Relaxed structures from a DFT study of gaseous CoCp(CO)(NH3); name: ammine(carbonyl)(cyclopentadienyl)cobalt

They can include metastable forms and fragments. An ion may have rearranged or come apart. Learned potentials proposed many of the starting structures.

The neutral form of CoCp(CO)(NH3) (6 C, 1 Co, 8 H, 1 N and 1 O atoms, triplet), relaxed in ωB97X-D3(BJ):
17
pbc="F F F"
Co -0.076 0.452 -0.488
C -1.517 -0.353 0.993
C -1.506 -1.271 -0.093
C -0.191 -1.802 -0.212
C 0.605 -1.236 0.824
C -0.212 -0.348 1.577
H -2.383 0.205 1.351
H -2.352 -1.504 -0.74
H 0.143 -2.529 -0.952
H 1.656 -1.461 1.014
H 0.091 0.217 2.46
C -0.474 0.715 -2.241
O -0.813 0.708 -3.337
N 1.546 1.886 -0.086
H 1.286 2.858 -0.216
H 1.884 1.773 0.863
H 2.315 1.689 -0.719

The cation of CoCp(CO)(NH3) (6 C, 1 Co, 8 H, 1 N and 1 O atoms, charge +1, doublet), relaxed in ωB97X-D3(BJ):
17
pbc="F F F"
Co -0.04 0.371 -0.367
C -1.398 -1.182 -0.172
C -0.059 -1.751 -0.23
C 0.669 -1.235 0.846
C -0.198 -0.333 1.573
C -1.492 -0.374 0.986
H -2.208 -1.398 -0.869
H 0.307 -2.439 -0.993
H 1.717 -1.437 1.071
H 0.076 0.224 2.469
H -2.369 0.185 1.313
C -0.238 0.483 -2.197
O -0.391 0.464 -3.314
N 1.226 1.884 -0.073
H 0.756 2.786 -0.135
H 1.66 1.846 0.846
H 1.982 1.906 -0.754

The anion of CoCp(CO)(NH3) (6 C, 1 Co, 8 H, 1 N and 1 O atoms, charge -1, doublet), relaxed in ωB97X-D3(BJ):
17
pbc="F F F"
Co -0.32 -0.279 -0.933
C -1.645 -0.298 0.848
C -1.768 -1.548 0.164
C -0.525 -2.235 0.288
C 0.357 -1.423 1.05
C -0.329 -0.226 1.39
H -2.428 0.452 0.966
H -2.663 -1.925 -0.333
H -0.29 -3.215 -0.132
H 1.393 -1.66 1.298
H 0.082 0.604 1.969
C 0.367 0.484 -2.27
O 0.897 1.049 -3.165
N 1.969 2.593 -0.101
H 1.234 3.272 0.077
H 2.164 2.667 -1.096
H 1.506 1.687 -0.02

The neutral form of Co(CO)(NH3) (1 C, 1 Co, 3 H, 1 N and 1 O atoms, doublet), relaxed in ωB97X-D3(BJ):
7
pbc="F F F"
Co 0.035 -0.31 -0.567
C 0.169 -1.101 -2.072
O 0.265 -1.632 -3.089
N -0.099 0.632 1.191
H -0.206 1.634 1.061
H 0.734 0.477 1.752
H -0.899 0.3 1.724

The cation of Co(CO)(NH3) (1 C, 1 Co, 3 H, 1 N and 1 O atoms, charge +1, triplet), relaxed in ωB97X-D3(BJ):
7
pbc="F F F"
Co 0.039 0.63 0.004
C 0.128 2.505 0.023
O 0.179 3.625 0.035
N -0.07 -1.393 -0.013
H -1.005 -1.741 0.198
H 0.18 -1.796 -0.915
H 0.549 -1.829 0.669
